Relaxed structures from a DFT study of these cases:
- a Ga vacancy near the interface of amorphous SiO2 on amorphous InGaZnO4
- a Ga vacancy with added 2 H near the interface of amorphous SiO2 on amorphous InGaZnO4

They can include metastable forms and reference structures, such as a clean host or a free molecule. Learned potentials proposed many of the starting structures, and made any amorphous part.

A periodic cell (Ga19H2In20O150Si35Zn20, charge +2, net moment 3 μB), relaxed in r2SCAN:
246
Lattice="11 0 0 0 11 0 0 0 26.3236" pbc="T T T"
O 6.85 4.564 0.029
Si 9.297 10.142 0.105
O 7.598 10.017 0.183
O 6.669 1.923 0.415
O 4.591 10.322 0.375
O 9.734 0.589 0.557
O 4.596 3.795 0.593
Zn 0.445 5.799 0.603
O 1.532 7.483 0.564
Zn 8.79 2.191 0.67
O 2.022 2.572 0.74
Ga 6.261 0.189 0.776
O 1.884 10.434 0.818
In 5.423 5.837 0.962
O 9.556 6.005 1.105
O 9.98 9.049 1.135
O 6.741 7.459 1.179
Zn 2.977 3.956 1.915
Ga 0.826 8.838 1.868
In 8.703 7.595 2.041
In 1.719 1.08 2.172
O 9.096 3.16 2.311
O 1.037 4.813 2.286
Zn 4.459 9.541 2.452
O 6.068 10.943 2.572
O 4.301 5.487 2.701
O 2.475 8.555 2.861
Ga 10.67 3.719 2.998
O 3.384 0.031 3.212
O 6.047 2.998 3.211
O 10.785 7.598 3.179
O 0.599 10.417 3.181
O 3.152 2.639 3.347
O 0.565 2.208 3.647
Zn 7.857 2.558 3.623
Zn 3.531 7.087 3.598
In 4.915 1.36 3.83
Ga 5.562 4.642 3.825
O 8.11 8.64 3.824
Zn 0.722 6.046 3.917
O 7.068 5.742 3.981
O 4.996 8.361 3.963
Zn 7.248 10.376 4.044
Ga 2.161 9.969 4.158
O 8.481 0.86 4.412
O 10.26 4.675 4.615
Zn 6.625 7.521 4.627
In 10.603 0.645 4.759
O 2.381 6.232 4.927
Ga 2.38 2.326 4.997
In 9.911 8.291 4.963
O 5.785 0.027 5.374
O 1.819 0.608 5.431
O 4.837 4.801 5.514
In 8.331 5.14 5.564
O 7.291 3.263 5.711
O 2.702 9.084 5.683
O 4.219 2.149 5.762
Zn 4.817 9.248 5.803
O 10.812 9.868 5.893
O 1.819 3.626 6.236
Ga 3.128 5.004 6.213
O 0.217 7.027 6.206
Zn 10.823 3.725 6.346
O 8.598 7.178 6.257
O 10.117 1.91 6.423
In 7.941 1.324 6.487
Ga 1.952 7.576 6.458
O 6.085 7.899 6.6
Ga 5.597 3.538 6.733
Ga 4.642 0.811 7.016
O 8.208 10.299 7.078
In 2 10.525 7.289
O 3.195 6.471 7.371
O 9.409 4.848 7.46
Ga 7.613 8.57 7.503
O 4.318 10.087 7.585
O 6.025 1.823 7.697
Ga 10.132 6.67 7.681
Zn 10.035 9.929 7.709
O 3.949 3.969 7.849
O 6.493 4.9 7.867
Zn 5.295 6.615 7.862
O 3.014 1.199 8.162
O 1.675 8.583 8.177
Zn 10.36 1.696 8.429
Ga 2.473 2.93 8.388
O 8.392 2.2 8.481
O 9.347 8.177 8.508
O 0.36 0.032 8.573
Ga 8.015 4.102 8.704
O 0.654 3.167 8.8
O 0.45 6.075 8.927
O 6.928 8.914 9.25
In 2.421 6.892 9.366
Ga 6.771 1.542 9.481
O 4.529 7.525 9.469
In 4.931 9.558 9.611
Zn 4.887 4.145 9.653
Ga 10.918 4.549 9.802
Zn 1.067 9.47 9.907
O 6.634 3.332 10.092
O 5.392 0.529 10.2
O 3.244 2.961 10.209
O 9.104 4.46 10.219
In 8.561 8.836 10.511
O 3.651 5.493 10.556
O 2.943 10.005 10.646
In 3.266 1.006 10.746
O 6.554 6.148 10.836
O 10.371 9.83 10.789
O 8.066 0.871 10.924
O 9.372 1.632 10.9
H 8.955 6.211 11.097
O 1.595 7.874 11.094
Ga 4.855 6.722 11.307
O 0.731 4.808 11.441
Zn 2.624 4.183 11.536
O 9.262 7.04 11.515
Ga 10.673 0.43 11.599
O 1.267 1.273 11.788
In 8.045 3.248 11.752
O 4.814 8.452 12.013
H 7.229 5.631 12.166
In 0.314 6.818 12.326
O 7.607 9.243 12.404
O 5.838 2.631 12.507
In 2.804 8.917 12.667
O 7.517 4.958 12.841
Zn 7.991 0.18 12.928
O 3.707 1.01 12.904
O 4.593 5.774 13.133
Zn 0.549 4.037 13.274
O 9.943 10.923 13.265
Si 5.197 1.387 13.407
Zn 8.526 7.765 13.395
Ga 5.875 9.124 13.423
O 6.107 0.053 13.475
O 2.491 4.291 13.48
O 2.217 6.969 13.507
O 8.372 2.139 13.562
O 10.396 8.275 13.587
O 10.364 5.496 13.695
O 1.326 10.084 13.79
In 1.782 1.222 13.882
O 10.974 2.442 14.037
In 5.88 4.306 14.042
Si 3.153 5.727 13.959
Si 10.742 9.753 14.102
O 6.811 7.8 14.422
O 4.164 9.253 14.441
O 5.267 2.401 14.69
Si 9.488 2.433 14.729
Si 9.798 5.372 15.209
O 9.128 3.903 15.331
O 3.473 5.695 15.533
O 8.723 6.563 15.471
O 6.36 5.369 15.637
O 10.208 9.888 15.618
O 2.366 1.863 15.683
Si 7.097 6.77 15.687
O 9.543 1.396 15.949
Si 4.101 9.666 16.039
O 0.079 5.484 16.163
O 5.346 10.673 16.241
O 2.747 10.429 16.488
Si 9.404 10.915 16.592
O 7.821 10.64 16.657
Si 2.523 0.975 17.015
O 4.443 3.73 16.975
O 4.307 8.418 17.024
Si 3.644 5.126 17.05
O 6.74 7.449 17.1
Si 6.444 0.183 17.311
O 6.305 1.8 17.408
O 2.156 4.924 17.666
Si 0.61 5.413 17.68
O 3.772 1.43 17.95
Si 4.951 2.542 17.942
Si 5.318 7.503 17.898
O 1.222 1.084 17.956
O 4.535 6.095 17.994
O 10.01 10.743 18.063
O 0.511 6.916 18.274
O 10.652 4.427 18.526
O 6.25 10.595 18.803
Si 10.996 0.698 18.921
O 10.101 1.986 19.302
O 5.265 3.138 19.411
O 5.703 8.099 19.355
Si 1.02 7.332 19.743
O 2.5 7.994 19.654
Si 10.368 3.485 19.812
Si 5.721 9.617 19.97
O 0.518 10.971 20.252
O 4.175 9.898 20.37
O 3.099 4.186 20.454
O 0.029 8.396 20.45
O 1.114 5.993 20.635
Si 4.665 3.905 20.689
O 9.107 4.023 20.69
O 0.675 3.435 20.759
O 5.343 5.361 20.93
Si 3.215 8.724 20.921
Si 1.712 4.591 21.152
Si 0.542 9.716 21.26
O 6.553 9.788 21.338
O 3.994 7.59 21.785
O 2.047 9.419 21.795
O 4.87 3.018 22.023
Si 5.017 6.393 22.136
Si 8.767 3.961 22.271
O 7.455 3.064 22.542
O 6.435 7.035 22.533
O 10.645 10.011 22.549
O 1.894 4.745 22.742
O 5.94 0.868 22.922
O 8.522 5.447 22.921
O 8.874 8.103 22.875
Si 6.6 10.395 22.86
Si 6.021 2.466 23.011
O 10.077 3.418 23.046
Si 7.869 6.899 23.224
O 8.177 10.641 23.163
O 4.379 5.527 23.381
Si 9.358 9.577 23.387
Si 2.918 5.048 23.938
O 5.931 9.447 23.976
O 5.707 2.943 24.534
Si 10.513 3.44 24.605
O 0.681 2.339 24.812
O 2.935 3.671 24.812
O 2.394 6.326 24.802
O 7.643 6.916 24.85
O 9.713 9.579 24.964
O 2.944 0.92 25.229
O 10.872 4.93 25.204
O 2.82 9.089 25.152
Si 2.175 2.372 25.447
O 9.095 3.185 25.395
In 8.701 5.285 25.733
In 6.268 8.412 25.67
Si 2.753 7.571 25.774
Si 3.047 10.472 25.995
Si 5.895 3.244 26.105
O 4.315 7.328 26.278

A periodic cell (Ga19H2In20O150Si35Zn20, charge +1, net moment 2 μB), relaxed in r2SCAN:
246
Lattice="11 0 0 0 11 0 0 0 26.3236" pbc="T T T"
O 6.863 4.547 0.035
Si 9.286 10.123 0.113
O 7.59 10.002 0.208
O 6.68 1.913 0.422
O 4.599 10.325 0.377
O 9.732 0.584 0.497
O 4.599 3.787 0.574
Zn 0.461 5.802 0.607
O 1.546 7.49 0.556
Zn 8.806 2.19 0.674
O 2.029 2.588 0.732
Ga 6.267 0.185 0.792
O 1.89 10.447 0.81
In 5.424 5.824 0.947
O 9.572 6.012 1.091
O 6.758 7.433 1.177
O 9.983 9.06 1.16
Zn 2.969 3.976 1.92
Ga 0.828 8.848 1.881
In 8.721 7.583 2.056
In 1.736 1.097 2.171
O 9.108 3.172 2.3
O 1.051 4.837 2.296
Zn 4.465 9.548 2.457
O 6.087 10.944 2.587
O 4.296 5.494 2.687
O 2.461 8.566 2.876
Ga 10.673 3.745 3.006
O 3.395 0.04 3.194
O 6.045 3.029 3.175
O 10.784 7.605 3.184
O 0.613 10.444 3.167
O 3.168 2.649 3.342
O 0.578 2.231 3.632
Zn 7.867 2.602 3.636
Zn 3.512 7.087 3.588
In 4.932 1.376 3.802
Ga 5.57 4.668 3.813
O 8.124 8.664 3.816
O 4.989 8.344 3.93
O 7.085 5.754 3.994
Zn 0.711 6.063 3.972
Zn 7.272 10.409 4.088
Ga 2.165 9.996 4.17
O 8.512 0.884 4.397
O 10.256 4.702 4.611
Zn 6.638 7.552 4.57
In 10.631 0.672 4.747
Ga 2.432 2.352 5.01
O 2.396 6.26 4.959
In 9.916 8.331 4.967
O 5.722 0.004 5.355
O 1.877 0.633 5.416
O 4.854 4.86 5.513
O 7.324 3.212 5.614
In 8.278 5.154 5.646
O 4.297 2.198 5.749
O 2.733 9.104 5.691
Zn 4.806 9.238 5.788
O 10.906 9.884 5.849
O 1.869 3.656 6.232
Ga 3.147 5.05 6.244
O 0.244 7.088 6.202
Zn 10.864 3.769 6.335
O 8.639 7.206 6.291
O 10.178 1.937 6.416
In 8.044 1.371 6.508
Ga 1.972 7.617 6.503
O 6.146 7.957 6.536
Ga 5.617 3.504 6.67
O 8.306 10.3 6.883
Ga 4.707 0.79 6.989
In 2.08 10.554 7.303
O 9.496 4.856 7.42
O 3.225 6.523 7.427
O 6.689 4.929 7.55
Ga 7.631 8.668 7.497
O 6.112 1.798 7.641
Zn 5.396 6.485 7.574
O 4.35 10.067 7.616
Ga 10.115 6.728 7.654
Zn 10.103 9.963 7.657
O 4.033 4.027 7.864
O 3.088 1.258 8.068
O 1.735 8.621 8.237
Zn 10.431 1.74 8.441
Ga 2.53 2.958 8.393
O 0.427 0.075 8.509
O 8.468 2.221 8.531
O 9.366 8.267 8.512
Ga 8.013 4.134 8.684
O 0.697 3.236 8.754
O 0.444 6.128 8.871
O 6.998 9.242 9.191
O 4.985 7.316 9.342
In 2.328 6.932 9.437
Ga 6.727 1.587 9.468
Zn 4.809 4.262 9.742
Ga 10.815 4.599 9.685
In 4.965 9.548 9.651
O 6.575 3.447 9.912
Zn 1.047 9.622 9.986
O 5.314 0.579 10.137
O 9.022 4.716 10.115
O 3.244 3.008 10.208
O 5.939 6.544 10.224
In 8.61 9.031 10.499
O 2.994 10.027 10.642
O 3.481 5.628 10.666
O 10.334 10.207 10.735
In 3.321 1.055 10.898
O 7.797 0.972 10.976
H 8.922 6.353 11.016
O 1.481 7.969 11.141
O 9.834 2.385 11.332
O 0.629 4.862 11.349
Zn 2.452 4.147 11.532
O 9.24 7.161 11.48
Ga 10.65 0.752 11.711
In 7.843 3.091 11.714
Ga 4.782 6.538 11.703
O 1.357 1.454 11.881
O 4.75 8.367 12.039
O 7.568 9.319 12.348
O 5.851 2.587 12.443
In 0.284 6.772 12.399
Zn 10.761 3.681 12.592
O 7.419 4.88 12.735
In 2.746 8.926 12.727
Zn 7.969 0.249 12.963
O 3.728 1.054 12.991
H 8.269 5.216 13.067
O 4.587 5.52 13.235
Zn 8.53 7.906 13.34
O 9.93 10.978 13.282
O 2.238 6.761 13.422
Ga 5.85 9.175 13.413
O 6.086 0.06 13.494
Si 5.238 1.466 13.489
O 2.426 4.049 13.468
O 10.136 5.392 13.602
O 10.405 8.321 13.584
O 1.355 10.128 13.742
O 8.272 2.124 13.781
In 1.941 1.795 13.94
Si 3.078 5.474 13.974
O 10.904 2.563 14.104
Si 10.799 9.822 14.077
In 6.019 4.043 14.19
O 6.833 7.824 14.357
O 4.165 9.222 14.448
O 5.18 2.297 14.858
Si 9.455 2.442 14.86
Si 9.771 5.348 15.202
O 9.068 3.916 15.468
O 3.365 5.551 15.546
O 8.716 6.562 15.484
O 6.328 5.412 15.589
Si 7.086 6.794 15.637
O 10.284 9.925 15.612
O 2.183 2.009 15.898
Si 4.103 9.686 16.032
O 9.646 1.431 16.093
O 0.1 5.509 16.092
O 5.412 10.595 16.262
O 2.775 10.512 16.418
O 7.89 10.641 16.642
Si 9.477 10.909 16.617
O 6.676 7.503 17.025
O 4.217 8.437 17.04
Si 2.521 0.993 17.08
O 4.463 3.722 17.068
Si 3.612 5.077 17.079
Si 6.505 0.155 17.302
O 6.36 1.768 17.438
Si 0.588 5.414 17.633
O 2.123 4.902 17.714
Si 5.271 7.516 17.853
O 3.827 1.385 17.97
Si 4.998 2.497 17.96
O 4.496 6.108 17.963
O 1.315 0.966 18.146
O 10.051 10.685 18.1
O 0.493 6.917 18.242
O 10.6 4.445 18.474
O 6.333 10.562 18.802
Si 10.99 0.66 18.985
O 10.102 1.984 19.265
O 5.696 8.078 19.32
O 5.317 3.065 19.448
O 2.502 8.024 19.593
Si 1.037 7.332 19.698
Si 10.356 3.488 19.76
Si 5.754 9.591 19.944
O 4.208 9.897 20.337
O 0.051 8.373 20.45
O 0.385 10.983 20.387
O 3.12 4.122 20.455
O 1.181 5.993 20.583
O 0.669 3.453 20.701
Si 4.688 3.853 20.693
O 9.106 4.008 20.671
O 5.35 5.322 20.913
Si 3.235 8.725 20.865
Si 1.729 4.579 21.113
Si 0.547 9.675 21.299
O 6.567 9.743 21.328
O 3.996 7.568 21.719
O 2.082 9.42 21.759
O 4.886 2.991 22.046
Si 5.01 6.372 22.096
Si 8.778 3.932 22.252
O 7.481 3.015 22.53
O 6.424 7.011 22.508
O 1.883 4.742 22.711
O 10.718 9.875 22.652
Si 6.638 10.361 22.841
O 5.976 0.833 22.923
O 8.504 5.41 22.907
O 8.863 8.051 22.864
Si 6.047 2.432 23.014
O 10.095 3.411 23.032
O 8.224 10.601 23.119
Si 7.848 6.857 23.212
O 4.363 5.525 23.348
Si 9.365 9.506 23.403
Si 2.904 5.054 23.91
O 5.982 9.418 23.969
O 5.736 2.918 24.534
Si 10.523 3.435 24.595
O 0.692 2.334 24.804
O 2.931 3.682 24.793
O 2.392 6.34 24.774
O 7.62 6.873 24.836
O 9.656 9.492 24.99
O 2.834 9.098 25.147
O 2.961 0.931 25.227
O 10.884 4.923 25.2
Si 2.185 2.381 25.441
O 9.105 3.177 25.385
In 8.709 5.273 25.735
In 6.285 8.396 25.675
Si 2.759 7.575 25.76
Si 3.056 10.48 25.995
Si 5.907 3.23 26.107
O 4.323 7.319 26.258

A periodic cell (Ga19H2In20O150Si35Zn20, charge +1, net moment 2 μB), relaxed in r2SCAN:
246
Lattice="11 0 0 0 11 0 0 0 26.3236" pbc="T T T"
O 6.861 4.547 0.027
Si 9.281 10.118 0.122
O 7.586 9.998 0.208
O 6.678 1.912 0.411
O 4.607 10.318 0.364
O 9.723 0.58 0.505
O 4.601 3.781 0.577
Zn 0.456 5.802 0.607
O 1.541 7.489 0.554
Zn 8.805 2.191 0.674
O 2.039 2.579 0.737
Ga 6.265 0.184 0.786
O 1.902 10.443 0.816
In 5.423 5.823 0.94
O 9.565 6.012 1.088
O 6.743 7.441 1.179
O 9.978 9.059 1.173
Zn 2.983 3.963 1.927
Ga 0.843 8.834 1.887
In 8.707 7.578 2.056
In 1.762 1.085 2.181
O 9.112 3.173 2.301
O 1.063 4.828 2.285
Zn 4.493 9.524 2.478
O 6.098 10.927 2.582
O 4.321 5.481 2.691
O 2.508 8.552 2.864
Ga 10.69 3.731 2.993
O 3.423 0.026 3.206
O 6.082 3.004 3.191
O 10.815 7.592 3.172
O 0.64 10.413 3.179
O 3.186 2.632 3.351
O 0.578 2.209 3.607
Zn 3.555 7.078 3.606
Zn 7.898 2.581 3.651
In 4.963 1.357 3.817
Ga 5.602 4.65 3.807
O 8.133 8.638 3.831
O 7.109 5.748 3.993
Zn 0.748 6.053 3.957
O 5.028 8.334 3.975
Zn 7.285 10.383 4.074
Ga 2.197 9.972 4.168
O 8.522 0.861 4.411
O 10.286 4.691 4.604
In 10.653 0.659 4.743
Zn 6.662 7.522 4.656
O 2.423 6.242 4.95
Ga 2.483 2.328 5.032
In 9.947 8.318 4.951
O 1.883 0.621 5.418
O 5.783 10.992 5.368
O 4.874 4.803 5.493
In 8.326 5.158 5.626
O 7.353 3.232 5.672
O 2.751 9.085 5.691
O 4.325 2.163 5.761
Zn 4.847 9.219 5.824
O 10.88 9.881 5.863
O 1.909 3.643 6.236
Ga 3.192 5.045 6.229
O 0.274 7.077 6.181
Zn 10.898 3.755 6.311
O 8.666 7.203 6.28
O 10.186 1.935 6.395
In 8.046 1.345 6.51
Ga 2 7.599 6.519
O 6.155 7.914 6.627
Ga 5.643 3.533 6.705
Ga 4.745 0.783 7.01
O 8.299 10.31 7.018
In 2.106 10.532 7.298
O 9.523 4.849 7.426
O 3.266 6.497 7.408
Ga 7.663 8.628 7.543
O 6.67 4.974 7.642
Ga 10.174 6.726 7.649
O 4.377 10.065 7.611
O 6.147 1.794 7.673
Zn 10.121 9.932 7.687
O 4.07 3.988 7.88
Zn 5.362 6.608 7.877
O 3.111 1.23 8.074
O 1.754 8.614 8.224
Zn 10.457 1.705 8.39
Ga 2.565 2.933 8.368
O 0.455 0.059 8.509
O 8.522 2.225 8.539
O 9.402 8.225 8.535
Ga 8.022 4.084 8.62
O 0.728 3.193 8.71
O 0.565 6.138 8.827
O 6.986 9.078 9.256
Ga 6.766 1.543 9.502
In 2.512 6.968 9.454
Ga 0.014 4.604 9.632
O 4.7 7.439 9.56
In 4.941 9.521 9.67
Zn 4.838 4.097 9.788
O 6.653 3.408 9.93
O 9.138 4.758 10.038
Zn 1.031 9.588 9.977
O 5.312 0.549 10.134
O 3.205 2.961 10.216
H 9.008 5.669 10.375
In 8.589 9.058 10.561
O 3.651 5.492 10.656
O 2.936 10.017 10.684
O 10.31 10.217 10.71
In 3.28 1.026 10.889
O 7.823 0.973 11.015
O 1.469 7.925 11.115
O 0.688 4.859 11.324
O 9.775 2.472 11.352
O 6.681 5.875 11.415
Ga 4.923 6.606 11.535
H 8.189 6.647 11.498
O 9.057 7.135 11.488
Ga 10.559 0.798 11.647
Zn 2.556 4.153 11.604
In 7.757 3.083 11.833
O 1.285 1.437 11.853
O 4.78 8.41 12.059
O 5.731 2.594 12.418
In 0.268 6.772 12.388
O 7.567 9.341 12.432
O 7.175 5.046 12.548
Zn 10.875 3.69 12.621
In 2.746 8.924 12.725
Zn 7.923 0.258 13.001
O 3.665 1.014 12.987
O 4.47 5.73 13.232
O 9.898 0.019 13.252
Ga 5.818 9.195 13.446
O 6.042 0.095 13.528
Si 5.156 1.475 13.503
O 2.354 4.211 13.496
O 2.125 6.93 13.523
Zn 8.516 7.931 13.469
O 10.405 8.37 13.52
O 10.238 5.383 13.581
O 8.22 2.167 13.782
O 1.324 10.203 13.766
In 1.795 1.472 13.947
Si 2.997 5.632 13.995
Si 10.752 9.862 14.05
O 10.876 2.518 14.093
In 5.689 4.167 14.078
O 6.767 7.864 14.422
O 4.113 9.255 14.462
O 5.081 2.354 14.836
Si 9.425 2.472 14.851
Si 9.78 5.375 15.145
O 9.089 3.95 15.445
O 8.709 6.601 15.358
O 6.382 5.344 15.512
O 3.348 5.65 15.568
Si 7.069 6.757 15.611
O 10.212 9.943 15.578
O 2.133 1.911 15.856
O 9.583 1.448 16.078
O 0.059 5.574 16.1
Si 4.081 9.675 16.054
O 5.359 10.629 16.267
O 2.739 10.452 16.5
O 7.84 10.653 16.636
Si 9.424 10.928 16.604
O 4.398 3.748 17.04
O 4.277 8.411 17.025
Si 2.485 0.966 17.092
Si 3.566 5.117 17.085
O 6.707 7.379 17.056
Si 6.461 0.184 17.3
O 6.319 1.797 17.416
Si 0.541 5.445 17.635
O 2.078 4.933 17.714
Si 4.954 2.529 17.93
Si 5.298 7.482 17.868
O 3.79 1.409 17.955
O 4.473 6.103 18.001
O 10.021 10.701 18.076
O 1.286 0.979 18.167
O 0.447 6.937 18.267
O 10.564 4.457 18.467
O 6.308 10.587 18.8
Si 10.949 0.67 18.984
O 10.063 1.996 19.26
O 5.722 8.084 19.319
O 5.284 3.098 19.416
O 2.476 8.025 19.599
Si 1.009 7.337 19.718
Si 10.331 3.5 19.754
Si 5.748 9.6 19.938
O 4.197 9.892 20.318
O 0.326 10.986 20.387
O 3.101 4.133 20.46
O 0.03 8.377 20.477
O 1.157 5.997 20.599
O 0.651 3.455 20.686
Si 4.673 3.868 20.679
O 9.092 4.026 20.677
O 5.333 5.337 20.904
Si 3.218 8.735 20.861
Si 1.707 4.579 21.116
Si 0.526 9.688 21.308
O 6.557 9.758 21.324
O 3.982 7.582 21.719
O 2.071 9.451 21.747
O 4.89 2.997 22.024
Si 4.994 6.381 22.092
Si 8.771 3.939 22.259
O 7.48 3.016 22.533
O 6.411 7.012 22.51
O 1.861 4.729 22.716
O 10.712 9.883 22.67
Si 6.629 10.367 22.841
O 5.967 0.839 22.924
O 8.492 5.412 22.924
O 8.851 8.054 22.868
Si 6.04 2.438 23.006
O 10.092 3.417 23.033
O 8.215 10.603 23.127
Si 7.833 6.863 23.218
O 4.342 5.526 23.336
Si 9.355 9.508 23.413
Si 2.888 5.052 23.907
O 5.97 9.42 23.963
O 5.725 2.927 24.525
Si 10.522 3.437 24.597
O 0.69 2.336 24.811
O 2.926 3.684 24.797
O 2.378 6.341 24.769
O 7.606 6.881 24.841
O 9.649 9.485 24.999
O 2.83 9.097 25.145
O 2.96 0.928 25.226
O 10.88 4.926 25.2
Si 2.185 2.379 25.445
O 9.104 3.178 25.386
In 8.705 5.278 25.726
In 6.268 8.405 25.676
Si 2.753 7.574 25.755
Si 3.061 10.477 25.994
Si 5.905 3.229 26.099
O 4.316 7.312 26.25

A periodic cell (Ga19H2In20O150Si35Zn20, charge +1, net moment 2 μB), relaxed in r2SCAN:
246
Lattice="11 0 0 0 11 0 0 0 26.3236" pbc="T T T"
Si 9.274 10.125 0.13
O 7.58 10.003 0.225
O 6.677 1.911 0.376
O 4.595 10.327 0.374
O 9.721 0.583 0.525
O 4.604 3.767 0.555
Zn 0.455 5.801 0.636
O 1.542 7.485 0.556
Zn 8.792 2.19 0.683
O 2.037 2.595 0.749
Ga 6.252 0.194 0.797
O 1.884 10.462 0.819
In 5.415 5.806 0.931
O 9.564 6 1.122
O 6.755 7.411 1.166
O 9.97 9.049 1.165
Zn 2.962 3.973 1.948
Ga 0.815 8.845 1.894
In 8.699 7.575 2.078
In 1.728 1.1 2.192
O 9.076 3.168 2.315
O 1.022 4.821 2.316
Zn 4.459 9.549 2.481
O 6.068 10.947 2.59
O 4.289 5.48 2.676
O 2.465 8.571 2.862
Ga 10.641 3.734 3.03
O 3.384 0.038 3.224
O 6.036 3.007 3.191
O 10.768 7.607 3.196
O 0.603 10.435 3.181
O 3.149 2.64 3.366
O 0.55 2.219 3.643
Zn 3.51 7.086 3.583
Zn 7.852 2.587 3.663
In 4.92 1.369 3.842
Ga 5.559 4.651 3.818
O 8.086 8.633 3.847
O 7.065 5.739 4.028
Zn 0.676 6.05 3.972
O 4.981 8.344 3.965
Zn 7.244 10.384 4.086
Ga 2.152 9.984 4.177
O 8.486 0.863 4.415
O 10.216 4.687 4.643
Zn 6.602 7.517 4.651
In 10.608 0.66 4.767
O 2.363 6.266 4.918
Ga 2.406 2.346 5.034
In 9.881 8.3 4.988
O 5.744 0.007 5.373
O 1.836 0.63 5.447
O 4.813 4.801 5.498
O 7.291 3.217 5.673
In 8.248 5.138 5.697
O 2.698 9.094 5.692
O 4.249 2.173 5.79
Zn 4.79 9.235 5.82
O 10.834 9.87 5.869
O 1.849 3.672 6.225
Ga 3.12 5.063 6.199
O 0.197 7.035 6.208
O 8.595 7.18 6.319
O 10.134 1.939 6.424
Zn 10.844 3.759 6.352
In 7.988 1.333 6.509
Ga 1.917 7.614 6.492
O 6.08 7.91 6.621
Ga 5.576 3.535 6.728
Ga 4.676 0.81 7.029
O 8.243 10.286 6.995
In 2.047 10.561 7.326
O 3.16 6.496 7.381
O 9.459 4.829 7.534
Ga 7.596 8.614 7.534
O 4.293 10.1 7.595
O 6.089 1.799 7.679
O 6.62 4.935 7.666
Ga 10.098 6.706 7.695
Zn 10.064 9.94 7.693
O 4.046 4.038 7.923
Zn 5.277 6.619 7.881
O 3.055 1.263 8.172
O 1.627 8.63 8.186
Zn 10.409 1.737 8.437
O 0.378 0.076 8.529
O 8.447 2.167 8.541
Ga 2.576 2.997 8.459
O 9.341 8.225 8.54
O 0.724 3.213 8.745
Ga 7.928 4.027 8.694
O 0.469 6.16 8.902
O 6.925 9.06 9.246
In 2.397 6.997 9.414
O 4.495 7.553 9.446
Ga 6.749 1.499 9.495
Ga 0.016 4.604 9.703
In 4.896 9.573 9.661
Zn 4.88 4.282 9.84
O 6.617 3.318 10.027
Zn 0.973 9.564 9.955
O 5.279 0.57 10.141
O 9.102 4.712 10.059
O 3.246 3.041 10.295
In 8.547 8.926 10.528
O 6.264 5.923 10.626
O 2.85 10.051 10.586
O 3.487 5.608 10.663
O 10.264 10.088 10.731
In 3.228 1.05 10.772
O 7.761 0.879 11.054
H 6.926 5.536 11.214
O 1.488 7.944 11.15
O 9.707 2.235 11.272
Ga 4.815 6.805 11.338
O 0.712 4.781 11.406
O 8.706 4.685 11.479
H 8.892 6.303 11.453
Ga 10.569 0.654 11.636
O 9.277 7.192 11.616
Zn 2.594 4.215 11.702
O 1.279 1.324 11.809
O 4.806 8.644 11.88
In 7.644 2.851 11.957
In 0.323 6.774 12.431
O 7.607 9.265 12.418
Zn 10.543 3.669 12.488
In 2.775 9.024 12.634
O 5.694 2.659 12.744
O 3.66 0.882 12.876
Zn 7.998 0.131 13.043
O 4.648 6.286 13.158
O 9.961 10.926 13.306
Ga 5.853 9.124 13.378
O 6.09 0.026 13.499
Si 5.098 1.308 13.54
Zn 8.587 7.904 13.471
O 3.014 4.362 13.598
O 10.303 5.355 13.614
O 2.14 7.037 13.592
O 10.471 8.294 13.684
O 8.286 2.038 13.849
O 1.374 10.158 13.82
In 1.764 1.343 13.884
O 10.911 2.525 13.982
Si 3.285 5.969 13.958
Si 10.811 9.793 14.139
O 6.805 7.821 14.383
O 4.177 9.237 14.432
In 5.039 3.886 14.551
Si 9.528 2.42 14.852
O 6.566 5.119 14.869
O 4.788 1.921 14.986
Si 9.813 5.328 15.152
Si 7.031 6.545 15.395
O 8.687 6.498 15.351
O 9.19 3.88 15.478
O 3.632 5.855 15.571
O 10.315 9.912 15.676
O 2.009 1.87 15.797
Si 4.157 9.652 16.023
O 9.766 1.424 16.092
O 0.067 5.613 16.113
O 5.463 10.544 16.308
O 2.839 10.47 16.468
O 7.925 10.72 16.64
Si 9.52 10.93 16.652
O 4.527 3.858 16.867
O 6.554 6.944 16.885
Si 2.486 0.971 17.027
O 4.311 8.367 16.983
Si 3.604 5.214 17.075
Si 6.532 0.208 17.297
O 6.336 1.829 17.356
O 2.112 4.9 17.58
Si 0.574 5.452 17.622
Si 4.983 2.586 17.842
Si 5.318 7.421 17.816
O 3.766 1.55 17.854
O 4.4 6.119 18.142
O 10.05 10.69 18.148
O 1.344 0.909 18.164
O 0.533 6.936 18.268
O 10.633 4.463 18.483
O 6.398 10.68 18.824
Si 0.012 0.663 19.013
O 5.91 8.119 19.158
O 10.138 2.003 19.25
O 5.271 3.222 19.297
O 2.536 8.005 19.602
Si 1.062 7.345 19.728
Si 10.387 3.501 19.765
Si 5.85 9.594 19.881
O 4.285 9.841 20.23
O 0.389 0.022 20.436
O 3.136 4.192 20.453
O 0.1 8.411 20.471
Si 4.707 3.908 20.638
O 1.167 6.007 20.616
O 0.704 3.454 20.698
O 9.139 4.016 20.675
Si 3.292 8.731 20.84
O 5.398 5.351 20.909
Si 1.738 4.596 21.131
Si 0.605 9.705 21.327
O 6.615 9.706 21.295
O 4.056 7.589 21.706
O 2.164 9.477 21.724
O 4.947 2.969 21.929
Si 5.046 6.379 22.11
Si 8.808 3.946 22.26
O 7.508 3.033 22.529
O 6.454 7.01 22.543
O 1.886 4.735 22.726
O 10.803 9.856 22.702
O 6.023 0.825 22.846
Si 6.698 10.356 22.801
O 8.54 5.426 22.901
O 8.904 8.063 22.857
Si 6.068 2.425 22.961
O 10.119 3.418 23.043
O 8.289 10.614 23.048
Si 7.892 6.872 23.226
O 4.367 5.515 23.33
Si 9.409 9.516 23.402
Si 2.909 5.061 23.918
O 6.06 9.431 23.952
O 5.706 2.89 24.478
Si 10.534 3.442 24.612
O 0.702 2.341 24.82
O 2.935 3.694 24.804
O 2.4 6.36 24.756
O 7.676 6.898 24.847
O 9.643 9.517 24.996
O 2.966 0.941 25.236
O 10.891 4.93 25.216
O 2.826 9.108 25.155
O 9.116 3.178 25.395
Si 2.193 2.39 25.46
In 6.299 8.4 25.674
In 8.715 5.274 25.757
Si 2.758 7.583 25.763
Si 3.052 10.49 26.007
Si 5.895 3.22 26.053
O 4.325 7.321 26.247
O 6.839 4.551 26.273
